Relaxed structures from a DFT study of Bi on Ga's site in free-standing monolayer GaS

They can include metastable forms and reference structures, such as a clean host or a free molecule. Learned potentials proposed many of the starting structures, and made any amorphous part.

A slab (BiGa71S72, charge +2), relaxed in r2SCAN+rVV10:
144
Lattice="21.4627 0 0 -10.7314 18.5873 0 0 0 21" pbc="T T F"
S 0.001 2.193 8.144
S 8.833 17.489 8.145
S 3.601 2.076 8.206
S 7.165 2.068 8.225
S 10.73 2.066 8.224
S 14.296 2.069 8.219
S 17.863 2.078 8.201
S -1.796 5.174 8.223
S 1.797 5.173 8.227
S 5.375 5.169 8.222
S 8.946 5.164 8.223
S 12.516 5.166 8.221
S 16.088 5.171 8.219
S -3.579 8.267 8.218
S 0 8.261 8.218
S 3.58 8.265 8.218
S 7.156 8.261 8.222
S 10.732 8.258 8.222
S 14.308 8.262 8.221
S 8.942 11.348 8.221
S 12.523 11.349 8.223
S -5.364 11.358 8.222
S -1.789 11.361 8.222
S 1.789 11.36 8.22
S 5.364 11.356 8.219
S -7.15 14.447 8.235
S 7.151 14.446 8.229
S 10.733 14.431 8.207
S -3.579 14.459 8.227
S -0.001 14.458 8.223
S 3.577 14.457 8.22
S -8.832 17.491 8.153
S -5.355 17.557 8.237
S -1.786 17.555 8.224
S 1.783 17.555 8.22
S 5.351 17.557 8.226
Ga 0 0 8.322
Ga 3.649 0.05 9.304
Ga 7.184 0.01 9.306
Ga 10.731 0.005 9.302
Ga 14.277 0.01 9.299
Ga 17.811 0.048 9.29
Ga 1.87 3.138 9.293
Ga 5.41 3.123 9.302
Ga 8.956 3.108 9.305
Ga 12.506 3.108 9.301
Ga 16.053 3.123 9.295
Ga 19.594 3.14 9.292
Ga 0 6.216 9.297
Ga 3.602 6.218 9.299
Ga 7.17 6.203 9.301
Ga 10.731 6.196 9.303
Ga 14.293 6.203 9.3
Ga 17.862 6.218 9.296
Ga -1.79 9.299 9.297
Ga 1.791 9.299 9.295
Ga 5.37 9.292 9.298
Ga 8.945 9.277 9.302
Ga 12.519 9.277 9.302
Ga 16.093 9.292 9.3
Ga 10.732 12.34 9.301
Ga -3.574 12.388 9.3
Ga 0 12.392 9.298
Ga 3.574 12.388 9.297
Ga 7.148 12.361 9.299
Ga 14.315 12.36 9.305
Ga 8.949 15.399 9.298
Ga 12.514 15.401 9.301
Ga -5.35 15.481 9.308
Ga -1.783 15.489 9.303
Ga 1.783 15.489 9.298
Ga 5.349 15.48 9.299
Bi -10.727 18.584 11.503
Ga 3.657 0.024 11.748
Ga 7.189 0.012 11.744
Ga 10.732 0.005 11.743
Ga 14.276 0.011 11.737
Ga 17.808 0.022 11.734
Ga 5.401 3.119 11.744
Ga 8.955 3.108 11.746
Ga 12.508 3.108 11.741
Ga 16.064 3.118 11.737
Ga 1.849 3.153 11.737
Ga 19.616 3.155 11.735
Ga 0 6.22 11.731
Ga 3.603 6.219 11.737
Ga 7.169 6.202 11.742
Ga 10.732 6.196 11.744
Ga 14.295 6.202 11.741
Ga 17.861 6.219 11.734
Ga -1.79 9.299 11.736
Ga 1.792 9.299 11.734
Ga 5.37 9.291 11.739
Ga 8.945 9.279 11.743
Ga 12.518 9.278 11.742
Ga 16.094 9.291 11.74
Ga -3.572 12.386 11.739
Ga 0.001 12.392 11.736
Ga 3.574 12.387 11.736
Ga 7.147 12.357 11.737
Ga 10.732 12.352 11.743
Ga 14.316 12.357 11.743
Ga 8.924 15.409 11.742
Ga 12.54 15.41 11.746
Ga -5.344 15.477 11.742
Ga -1.781 15.489 11.742
Ga 1.783 15.489 11.736
Ga 5.345 15.478 11.733
S 0 2.145 12.843
S 3.586 2.073 12.82
S 7.16 2.069 12.823
S 10.732 2.066 12.822
S 14.303 2.069 12.816
S 17.877 2.07 12.81
S -1.794 5.179 12.808
S 1.795 5.178 12.807
S 5.371 5.169 12.819
S 8.945 5.166 12.824
S 12.518 5.165 12.822
S 16.093 5.167 12.815
S -3.577 8.265 12.817
S 0.001 8.262 12.812
S 3.578 8.266 12.817
S 7.154 8.262 12.82
S 10.732 8.259 12.823
S 14.309 8.261 12.82
S -5.361 11.355 12.821
S -1.787 11.358 12.814
S 1.789 11.358 12.812
S 5.362 11.356 12.818
S 8.942 11.352 12.819
S 12.52 11.351 12.82
S -7.144 14.442 12.818
S 7.143 14.443 12.81
S 10.731 14.445 12.819
S -3.574 14.455 12.819
S 0.002 14.456 12.815
S 3.576 14.456 12.814
S 8.874 17.515 12.846
S -5.348 17.553 12.818
S -1.783 17.554 12.823
S 1.786 17.553 12.819
S 5.35 17.554 12.809
S -8.873 17.515 12.856

A slab (BiGa71S72), relaxed in r2SCAN+rVV10:
144
Lattice="21.4627 0 0 -10.7314 18.5873 0 0 0 21" pbc="T T F"
S -3.576 8.26 8.045
S 3.577 8.259 8.044
S 5.368 11.361 8.046
S 1.791 17.554 8.047
S 7.141 2.068 8.081
S 10.732 2.068 8.053
S 14.323 2.068 8.076
S -1.784 5.147 8.122
S 1.787 5.147 8.123
S 5.364 5.148 8.078
S 16.101 5.149 8.076
S 8.943 5.162 8.051
S 12.521 5.162 8.05
S 0 8.248 8.074
S 7.159 8.258 8.053
S 10.733 8.262 8.052
S 14.306 8.259 8.054
S -5.367 11.363 8.051
S -1.791 11.359 8.054
S 1.79 11.359 8.052
S 8.955 11.368 8.08
S 12.511 11.369 8.083
S -7.166 14.468 8.131
S -3.59 14.464 8.082
S -0.001 14.459 8.054
S 3.589 14.463 8.076
S 7.167 14.467 8.126
S -5.381 17.559 8.13
S -1.792 17.554 8.05
S 5.382 17.559 8.124
S 3.556 2.051 8.176
S 17.91 2.051 8.175
S 10.733 14.481 8.179
S 0.002 2.032 8.267
S -8.97 17.57 8.274
S 8.973 17.569 8.269
Ga 10.732 0 9.12
Ga 14.292 0.004 9.147
Ga 8.944 3.101 9.133
Ga 12.521 3.101 9.131
Ga 3.591 6.209 9.146
Ga 7.158 6.194 9.132
Ga 10.732 6.195 9.124
Ga 14.306 6.193 9.131
Ga 17.874 6.208 9.145
Ga -5.366 9.293 9.119
Ga -1.792 9.293 9.13
Ga 1.794 9.293 9.129
Ga 5.367 9.293 9.117
Ga 8.947 9.291 9.133
Ga 12.518 9.291 9.135
Ga -3.58 12.388 9.134
Ga 0 12.392 9.124
Ga 3.581 12.388 9.13
Ga 7.15 12.373 9.149
Ga -1.787 15.493 9.135
Ga 1.787 15.493 9.131
Ga 7.171 0.004 9.153
Ga 5.37 3.1 9.188
Ga 16.095 3.099 9.184
Ga 0.001 6.199 9.183
Ga 10.732 12.387 9.191
Ga 14.313 12.375 9.154
Ga -5.364 15.488 9.193
Ga 5.363 15.487 9.187
Ga -1.792 3.116 9.26
Ga 1.797 3.116 9.261
Ga -8.931 15.473 9.267
Ga 8.931 15.473 9.264
Ga -7.134 18.585 9.266
Ga 7.136 18.582 9.262
Ga 0 0 9.433
Ga 7.221 0.004 11.586
Ga 10.731 0.001 11.557
Ga 14.241 0.004 11.579
Ga 5.376 3.104 11.627
Ga 8.949 3.105 11.571
Ga 12.517 3.105 11.569
Ga 16.09 3.102 11.623
Ga 0.002 6.232 11.622
Ga 7.164 6.195 11.57
Ga 10.732 6.195 11.562
Ga 14.3 6.195 11.569
Ga 3.617 6.254 11.578
Ga 17.848 6.253 11.577
Ga -5.367 9.293 11.556
Ga -1.794 9.304 11.568
Ga 1.796 9.304 11.567
Ga 5.368 9.293 11.553
Ga 8.948 9.285 11.571
Ga 12.516 9.284 11.572
Ga 7.124 12.328 11.582
Ga 14.338 12.332 11.587
Ga -3.57 12.38 11.573
Ga 0.001 12.391 11.56
Ga 3.572 12.38 11.568
Ga 10.731 12.379 11.63
Ga -5.335 15.471 11.632
Ga -1.776 15.489 11.573
Ga 1.777 15.489 11.57
Ga 5.335 15.47 11.626
Ga -1.821 3.213 11.689
Ga 1.828 3.214 11.69
Ga -8.865 15.398 11.696
Ga 8.862 15.396 11.693
Ga -7.037 18.565 11.694
Ga 7.039 18.559 11.69
Bi 21.458 0.004 12.336
S 10.733 2.065 12.636
S 8.951 5.168 12.644
S 12.513 5.167 12.643
S 7.154 8.26 12.635
S 10.732 8.251 12.645
S 14.31 8.259 12.636
S -1.78 11.362 12.642
S 1.783 11.362 12.64
S 0.001 14.448 12.643
S 3.594 2.077 12.737
S 7.181 2.07 12.669
S 14.285 2.068 12.665
S 17.874 2.072 12.731
S 5.382 5.185 12.666
S 16.083 5.183 12.664
S -1.848 5.294 12.7
S 1.851 5.296 12.701
S -3.591 8.299 12.654
S 0.001 8.305 12.657
S 3.593 8.3 12.654
S -5.339 11.326 12.658
S 5.34 11.325 12.655
S 8.932 11.333 12.669
S 12.53 11.333 12.671
S -7.073 14.341 12.712
S 7.071 14.337 12.705
S -3.539 14.434 12.664
S 3.54 14.434 12.66
S 10.73 14.435 12.74
S -5.226 17.543 12.71
S -1.747 17.549 12.658
S 1.748 17.548 12.655
S 5.223 17.542 12.703
S 0.004 2.601 12.956
S -8.492 17.294 12.954
S 8.482 17.284 12.956

A slab (BiGa71S72, charge +1, net moment 1 μB), relaxed in r2SCAN+rVV10:
144
Lattice="21.4627 0 0 -10.7314 18.5873 0 0 0 21" pbc="T T F"
S 7.151 2.068 8.125
S 10.727 2.067 8.116
S 14.302 2.07 8.112
S 17.882 2.069 8.14
S -0.002 2.151 8.068
S -1.796 5.174 8.133
S 1.793 5.166 8.144
S 5.367 5.159 8.125
S 8.941 5.164 8.117
S 12.515 5.166 8.112
S 16.09 5.166 8.112
S -3.58 8.268 8.107
S 0 8.263 8.118
S 3.578 8.263 8.113
S 7.155 8.26 8.119
S 10.73 8.261 8.116
S 14.305 8.264 8.116
S -5.365 11.36 8.114
S -1.79 11.361 8.118
S 1.788 11.359 8.116
S 5.364 11.357 8.112
S 8.946 11.358 8.123
S 12.517 11.359 8.123
S 7.153 14.45 8.139
S -3.579 14.458 8.127
S -0.002 14.457 8.118
S 3.575 14.456 8.116
S -8.884 17.52 8.106
S 8.865 17.512 8.061
S -1.79 17.554 8.115
S 1.781 17.554 8.108
S 5.352 17.556 8.13
S 3.575 2.059 8.17
S -7.155 14.455 8.158
S 10.737 14.46 8.165
S -5.366 17.557 8.16
Ga 21.439 0.009 8.832
Ga 3.6 0.004 9.243
Ga 7.177 0.009 9.204
Ga 10.729 0.002 9.188
Ga 14.282 0.009 9.189
Ga 17.852 0.007 9.2
Ga 1.803 3.118 9.22
Ga 5.386 3.11 9.216
Ga 8.945 3.104 9.196
Ga 12.511 3.105 9.189
Ga 16.072 3.113 9.195
Ga 19.651 3.124 9.204
Ga -0.002 6.212 9.202
Ga 3.594 6.211 9.199
Ga 7.16 6.197 9.196
Ga 10.729 6.197 9.192
Ga 14.298 6.199 9.189
Ga 17.864 6.215 9.189
Ga -1.792 9.297 9.19
Ga 1.791 9.296 9.192
Ga 5.367 9.293 9.19
Ga 8.944 9.287 9.195
Ga 12.516 9.287 9.194
Ga 16.094 9.294 9.188
Ga -3.577 12.388 9.196
Ga 0 12.392 9.192
Ga 3.576 12.388 9.191
Ga 7.149 12.369 9.197
Ga 10.731 12.367 9.213
Ga 14.312 12.367 9.202
Ga -5.352 15.481 9.22
Ga -1.786 15.491 9.197
Ga 1.784 15.491 9.19
Ga 5.351 15.483 9.199
Ga 8.932 15.466 9.213
Ga 12.528 15.466 9.241
Ga 7.207 0.009 11.639
Ga 10.735 0.003 11.627
Ga 14.266 0.011 11.624
Ga 17.805 0.004 11.642
Ga 8.949 3.106 11.635
Ga 12.511 3.107 11.628
Ga 16.069 3.115 11.634
Ga -1.832 3.17 11.647
Ga -0.003 6.225 11.637
Ga 3.605 6.228 11.635
Ga 7.163 6.198 11.635
Ga 10.73 6.197 11.63
Ga 14.296 6.199 11.628
Ga 17.854 6.229 11.624
Ga -1.792 9.299 11.629
Ga 1.793 9.3 11.63
Ga 5.368 9.293 11.629
Ga 8.945 9.285 11.634
Ga 12.515 9.284 11.634
Ga 16.096 9.29 11.626
Ga 14.327 12.341 11.637
Ga -3.57 12.382 11.635
Ga 0.003 12.391 11.629
Ga 3.575 12.386 11.629
Ga 7.142 12.353 11.633
Ga -1.777 15.488 11.635
Ga 1.784 15.49 11.629
Ga 5.341 15.478 11.634
Ga 5.388 3.11 11.654
Ga 1.82 3.168 11.665
Ga 10.733 12.365 11.651
Ga -8.885 15.42 11.687
Ga 8.902 15.427 11.657
Ga -5.332 15.469 11.655
Ga -7.067 18.57 11.69
Bi -10.69 18.573 11.768
S 3.579 2.069 12.727
S 7.167 2.068 12.722
S 10.732 2.066 12.704
S 14.297 2.07 12.708
S 17.873 2.072 12.705
S -1.816 5.216 12.708
S 1.808 5.216 12.716
S 5.372 5.172 12.72
S 8.946 5.166 12.712
S 12.516 5.166 12.707
S 16.087 5.172 12.708
S -3.582 8.274 12.71
S 0 8.276 12.711
S 3.582 8.277 12.714
S 7.154 8.262 12.707
S 10.73 8.257 12.711
S 14.308 8.26 12.703
S -5.35 11.339 12.717
S 5.356 11.349 12.713
S 8.939 11.349 12.718
S 12.523 11.346 12.72
S -1.782 11.357 12.707
S 1.789 11.36 12.706
S -7.108 14.393 12.728
S -3.553 14.443 12.722
S 7.122 14.417 12.713
S 0.006 14.453 12.707
S 3.567 14.451 12.71
S 10.729 14.451 12.723
S -5.288 17.545 12.729
S -1.763 17.551 12.718
S 1.778 17.553 12.71
S 5.312 17.553 12.706
S -0.016 2.329 12.876
S -8.666 17.391 12.939
S 8.72 17.441 12.863

A slab (BiGa71S72), relaxed in HSE06:
144
Lattice="21.5908 0 0 -10.7954 18.6982 0 0 0 21" pbc="T T F"
S 7.186 2.083 8.085
S 10.796 2.082 8.066
S 14.406 2.082 8.089
S -1.796 5.182 8.129
S 1.795 5.184 8.127
S 5.395 5.184 8.087
S 8.996 5.195 8.064
S 12.595 5.194 8.065
S 16.196 5.182 8.089
S -3.597 8.31 8.061
S -0.001 8.299 8.092
S 3.596 8.311 8.061
S 7.199 8.31 8.066
S 10.795 8.311 8.063
S 14.391 8.308 8.066
S -5.397 11.428 8.059
S -1.8 11.426 8.069
S 1.8 11.427 8.071
S 5.396 11.429 8.06
S 9.004 11.435 8.086
S 12.585 11.434 8.085
S -3.608 14.549 8.088
S 0.001 14.544 8.069
S 3.608 14.55 8.092
S -7.206 14.552 8.121
S 7.205 14.553 8.126
S -5.41 17.663 8.121
S -1.799 17.659 8.059
S 1.801 17.659 8.061
S 5.411 17.664 8.129
S 3.58 2.069 8.166
S 18.011 2.067 8.173
S 10.794 14.565 8.166
S -0.001 2.038 8.299
S -9.033 17.681 8.294
S 9.031 17.681 8.3
Ga 7.213 0.004 9.145
Ga 10.796 0.001 9.124
Ga 8.997 3.121 9.135
Ga 12.595 3.12 9.137
Ga 3.61 6.247 9.149
Ga 7.2 6.232 9.135
Ga 10.795 6.233 9.129
Ga 14.391 6.231 9.137
Ga -5.398 9.349 9.124
Ga -1.804 9.35 9.139
Ga 1.803 9.35 9.139
Ga 5.398 9.35 9.124
Ga 8.999 9.347 9.135
Ga 12.592 9.347 9.135
Ga 7.191 12.45 9.148
Ga 14.398 12.45 9.145
Ga -3.601 12.462 9.136
Ga 0 12.466 9.133
Ga 3.6 12.463 9.139
Ga -1.797 15.586 9.136
Ga 1.797 15.586 9.139
Ga 3.626 0.003 9.248
Ga 14.378 0.005 9.15
Ga 5.401 3.119 9.18
Ga 16.19 3.119 9.186
Ga -0.001 6.236 9.188
Ga 17.981 6.246 9.15
Ga 10.795 12.462 9.18
Ga -5.396 15.581 9.181
Ga 5.396 15.582 9.187
Ga 12.606 15.557 9.248
Ga 17.965 0.003 9.257
Ga -1.815 3.14 9.257
Ga 1.815 3.14 9.253
Ga 8.984 15.557 9.254
Ga 0.001 0.001 9.464
Ga 7.265 0.004 11.603
Ga 10.795 0.002 11.585
Ga 14.326 0.004 11.608
Ga 5.409 3.124 11.644
Ga 9.002 3.125 11.596
Ga 12.589 3.125 11.598
Ga 16.183 3.123 11.649
Ga 7.207 6.234 11.597
Ga 10.795 6.233 11.591
Ga 14.384 6.234 11.599
Ga 3.635 6.291 11.607
Ga 17.955 6.29 11.608
Ga -5.4 9.349 11.585
Ga 5.399 9.349 11.585
Ga 9 9.34 11.597
Ga 12.59 9.34 11.596
Ga -1.806 9.361 11.601
Ga 1.805 9.361 11.601
Ga 7.165 12.405 11.606
Ga 14.424 12.406 11.603
Ga -3.593 12.455 11.598
Ga -0.001 12.466 11.594
Ga 3.592 12.455 11.601
Ga 10.795 12.453 11.644
Ga -5.368 15.565 11.645
Ga -1.787 15.583 11.598
Ga 1.786 15.583 11.601
Ga -1.845 3.238 11.706
Ga 1.845 3.241 11.702
Ga 0 6.268 11.652
Ga -8.915 15.481 11.697
Ga 8.912 15.482 11.703
Ga 5.367 15.565 11.651
Ga -7.067 18.679 11.697
Ga 7.07 18.677 11.707
Bi -0.002 0.001 12.384
S 3.617 2.089 12.741
S 7.222 2.081 12.679
S 10.795 2.079 12.657
S 14.369 2.081 12.683
S 17.975 2.088 12.748
S 5.413 5.215 12.68
S 9.003 5.199 12.664
S 12.587 5.199 12.666
S 16.178 5.215 12.683
S -1.86 5.324 12.722
S 1.86 5.325 12.722
S -3.615 8.349 12.677
S 3.614 8.349 12.677
S 7.197 8.311 12.656
S 10.795 8.302 12.664
S 14.393 8.311 12.657
S -0.001 8.353 12.68
S -5.374 11.396 12.674
S -1.794 11.432 12.665
S 1.792 11.432 12.667
S 5.372 11.395 12.677
S 8.986 11.404 12.68
S 12.604 11.404 12.679
S -7.116 14.428 12.716
S 7.114 14.426 12.721
S -3.564 14.523 12.676
S -0.001 14.537 12.666
S 3.562 14.523 12.68
S 10.796 14.522 12.741
S -5.257 17.647 12.717
S 5.255 17.647 12.723
S -1.76 17.655 12.674
S 1.758 17.655 12.677
S 0.002 2.61 12.939
S -8.539 17.396 12.93
S 8.536 17.392 12.941

A slab (BiGa71S72, charge -1, net moment 1 μB), relaxed in r2SCAN+rVV10:
144
Lattice="21.4627 0 0 -10.7314 18.5873 0 0 0 21" pbc="T T F"
S -0.014 2.244 7.727
S 8.805 17.494 7.778
S 10.701 2.068 8.01
S 14.277 2.073 7.963
S 17.865 2.068 7.978
S 5.354 5.143 8.048
S -1.813 5.22 7.965
S 1.797 5.166 8.027
S 8.924 5.166 8.027
S 12.495 5.178 7.996
S 16.073 5.185 7.963
S -3.592 8.293 7.986
S 0.002 8.279 7.998
S 3.582 8.26 8.026
S 7.152 8.265 8.041
S 10.72 8.278 8.03
S 14.29 8.287 8.013
S -5.377 11.387 8.03
S -1.797 11.373 8.023
S 1.791 11.362 8.017
S 5.374 11.364 8.03
S -0.013 14.458 8.024
S 3.57 14.451 8.006
S -1.815 17.55 8.029
S 1.759 17.551 7.988
S 5.319 17.55 7.988
S 7.124 2.061 8.052
S 8.956 11.383 8.056
S 12.506 11.39 8.059
S -3.602 14.47 8.07
S 7.17 14.464 8.061
S -8.97 17.565 8.148
S 3.555 2 8.174
S -7.191 14.502 8.193
S 10.77 14.51 8.19
S -5.415 17.559 8.168
Ga 21.226 0.173 8.751
Ga -1.772 3.121 8.986
Ga 16.072 3.111 9.03
Ga 17.861 6.22 9.046
Ga 7.152 18.56 9.032
Ga 7.147 0 9.144
Ga 14.278 0.01 9.053
Ga 1.711 3.069 9.096
Ga 8.919 3.097 9.103
Ga 12.502 3.104 9.061
Ga -0.006 6.206 9.063
Ga 3.57 6.193 9.111
Ga 7.138 6.193 9.111
Ga 10.715 6.205 9.09
Ga 14.293 6.208 9.061
Ga -5.373 9.313 9.081
Ga -1.794 9.298 9.075
Ga 1.788 9.295 9.088
Ga 5.361 9.301 9.106
Ga 8.938 9.312 9.115
Ga 12.508 9.316 9.107
Ga -3.585 12.398 9.118
Ga 0 12.393 9.093
Ga 3.579 12.396 9.094
Ga 7.157 12.401 9.123
Ga -1.797 15.493 9.116
Ga 1.785 15.493 9.079
Ga 5.354 15.496 9.086
Ga 8.937 15.58 9.141
Ga -0.017 18.584 9.08
Ga 5.349 3.089 9.162
Ga 10.73 12.412 9.175
Ga 14.303 12.393 9.152
Ga -5.362 15.495 9.221
Ga -7.223 18.553 9.345
Ga -8.955 15.567 9.354
Bi -10.359 18.488 11.326
Ga -1.782 3.093 11.434
Ga 14.297 0.008 11.484
Ga 1.722 3.055 11.547
Ga 8.932 3.099 11.54
Ga 12.514 3.103 11.498
Ga 16.076 3.106 11.461
Ga -0.006 6.191 11.5
Ga 3.57 6.187 11.545
Ga 7.141 6.193 11.549
Ga 10.721 6.201 11.526
Ga 14.3 6.198 11.498
Ga 17.872 6.197 11.479
Ga -5.351 9.274 11.517
Ga -1.783 9.279 11.512
Ga 1.79 9.286 11.526
Ga 5.36 9.297 11.543
Ga 12.513 9.303 11.545
Ga 0.014 12.383 11.529
Ga 3.583 12.393 11.531
Ga 1.803 15.492 11.518
Ga 5.362 15.5 11.522
Ga 0.023 18.584 11.515
Ga 7.189 18.554 11.486
Ga 5.352 3.08 11.594
Ga 8.939 9.308 11.553
Ga -7.112 12.328 11.577
Ga -3.558 12.37 11.556
Ga 7.156 12.399 11.556
Ga 10.738 12.417 11.607
Ga -1.761 15.483 11.555
Ga 8.938 15.595 11.602
Ga -3.508 18.579 11.571
Ga -5.31 15.466 11.656
Ga -8.83 15.537 11.839
Ga -7.144 18.463 11.822
S 17.87 2.078 12.486
S -1.814 5.164 12.533
S 5.338 17.579 12.55
S 7.172 2.067 12.646
S 10.74 2.068 12.585
S 14.303 2.075 12.56
S 1.771 5.168 12.589
S 5.36 5.17 12.637
S 8.943 5.168 12.61
S 12.517 5.165 12.58
S 16.087 5.161 12.557
S -3.569 8.239 12.583
S 0 8.25 12.588
S 3.572 8.261 12.611
S 7.149 8.263 12.616
S 10.727 8.257 12.614
S 14.312 8.251 12.587
S -5.319 11.295 12.635
S -1.761 11.331 12.603
S 1.798 11.35 12.601
S 5.359 11.358 12.618
S 8.934 11.359 12.647
S 0.035 14.445 12.605
S 3.579 14.458 12.6
S 7.137 14.462 12.601
S -1.713 17.547 12.63
S 1.805 17.559 12.586
S 3.545 2.08 12.652
S -0.095 2.151 12.672
S 12.527 11.341 12.655
S -7.04 14.312 12.709
S -3.499 14.411 12.665
S 10.707 14.477 12.673
S -5.181 17.53 12.719
S 8.796 17.566 12.756
S -8.422 17.253 13.273

A slab (BiGa71S72, charge -1, net moment 1 μB), relaxed in r2SCAN+rVV10:
144
Lattice="21.4627 0 0 -10.7314 18.5873 0 0 0 21" pbc="T T F"
S 7.123 2.064 8.039
S 10.721 2.063 8.007
S 14.316 2.066 8.009
S 5.35 5.135 8.037
S 16.095 5.146 7.997
S 8.929 5.152 8.004
S 12.511 5.154 7.99
S 7.147 8.246 8.001
S 10.722 8.249 7.984
S -3.572 8.263 7.967
S 0.004 8.251 8.014
S 3.573 8.252 8
S 14.304 8.251 7.979
S -5.357 11.354 7.962
S -1.783 11.359 7.99
S 1.794 11.358 7.998
S 5.365 11.356 7.988
S 8.944 11.354 7.994
S 12.509 11.355 7.985
S -7.15 14.448 8.034
S -3.578 14.461 8.005
S 0.005 14.461 7.998
S 3.586 14.462 8.007
S -8.913 17.525 8.015
S 8.897 17.525 7.961
S -1.794 17.556 8.002
S 1.792 17.556 7.997
S -0.008 2.079 8.073
S 17.913 2.054 8.119
S 1.781 5.136 8.091
S -1.787 5.152 8.074
S 7.165 14.458 8.051
S 10.726 14.472 8.081
S -5.384 17.561 8.069
S 5.382 17.565 8.064
S 3.528 2.046 8.173
Ga -5.363 9.291 9.038
Ga 14.304 0.004 9.092
Ga 8.927 3.09 9.087
Ga 12.52 3.092 9.073
Ga 16.097 3.095 9.114
Ga 0.002 6.2 9.134
Ga 3.575 6.196 9.108
Ga 7.141 6.182 9.086
Ga 10.723 6.186 9.065
Ga 14.306 6.185 9.059
Ga 17.867 6.21 9.07
Ga -1.791 9.29 9.064
Ga 1.791 9.292 9.077
Ga 5.36 9.293 9.066
Ga 8.939 9.288 9.065
Ga 12.513 9.287 9.053
Ga -3.579 12.388 9.059
Ga 0.005 12.393 9.066
Ga 3.584 12.393 9.072
Ga 7.155 12.378 9.08
Ga 10.728 12.383 9.091
Ga 14.314 12.364 9.056
Ga -8.927 15.497 9.135
Ga -5.363 15.486 9.109
Ga -1.787 15.491 9.075
Ga 1.795 15.493 9.075
Ga 5.369 15.488 9.112
Ga 10.704 18.527 9.096
Ga -3.578 18.583 9.105
Ga 0 18.581 9.073
Ga -1.762 3.095 9.199
Ga 1.73 3.077 9.25
Ga 5.347 3.087 9.161
Ga 8.935 15.532 9.154
Ga -7.199 18.546 9.209
Ga 7.199 18.554 9.172
Ga 14.288 0.003 11.522
Ga 8.935 3.093 11.525
Ga 12.519 3.095 11.511
Ga 16.095 3.098 11.548
Ga 3.599 6.248 11.538
Ga 7.148 6.188 11.523
Ga 10.724 6.189 11.501
Ga 14.299 6.189 11.496
Ga 17.833 6.27 11.497
Ga -5.368 9.297 11.474
Ga -1.795 9.308 11.503
Ga 1.795 9.311 11.516
Ga 5.368 9.308 11.502
Ga 8.942 9.288 11.502
Ga 12.511 9.283 11.49
Ga 14.339 12.319 11.485
Ga -3.573 12.383 11.497
Ga 0.007 12.398 11.501
Ga 3.584 12.396 11.51
Ga 7.147 12.366 11.51
Ga 10.728 12.378 11.524
Ga -5.34 15.47 11.547
Ga -1.775 15.488 11.513
Ga 1.795 15.492 11.513
Ga 5.365 15.485 11.548
Ga -3.535 18.579 11.538
Ga 0.01 18.581 11.509
Ga 5.35 3.09 11.597
Ga -1.796 3.209 11.648
Ga 0 6.239 11.57
Ga -8.873 15.409 11.577
Ga 8.916 15.538 11.607
Ga 7.194 18.532 11.627
Ga 1.728 3.155 11.696
Ga -7.141 18.524 11.65
Bi 0.294 0.212 11.843
S 7.173 2.058 12.625
S 10.733 2.061 12.583
S 14.29 2.07 12.604
S 17.868 2.075 12.63
S 5.372 5.183 12.626
S 8.945 5.163 12.59
S 12.511 5.164 12.577
S 16.078 5.185 12.59
S -1.875 5.324 12.61
S -3.602 8.313 12.583
S -0.004 8.321 12.602
S 3.595 8.312 12.601
S 7.154 8.263 12.577
S 10.73 8.25 12.572
S 14.306 8.26 12.553
S -5.343 11.325 12.576
S 8.939 11.336 12.59
S 12.528 11.331 12.575
S -1.782 11.369 12.572
S 1.791 11.375 12.581
S 5.36 11.351 12.59
S -7.079 14.323 12.589
S -3.542 14.431 12.591
S 3.564 14.448 12.598
S 7.127 14.391 12.596
S 10.735 14.426 12.601
S 0.01 14.454 12.582
S -5.253 17.524 12.637
S -1.749 17.544 12.601
S 1.777 17.551 12.596
S 5.302 17.555 12.605
S 3.573 2.057 12.679
S 1.837 5.305 12.652
S -8.559 17.214 12.927
S 8.677 17.381 12.914
S -0.082 2.669 13.039
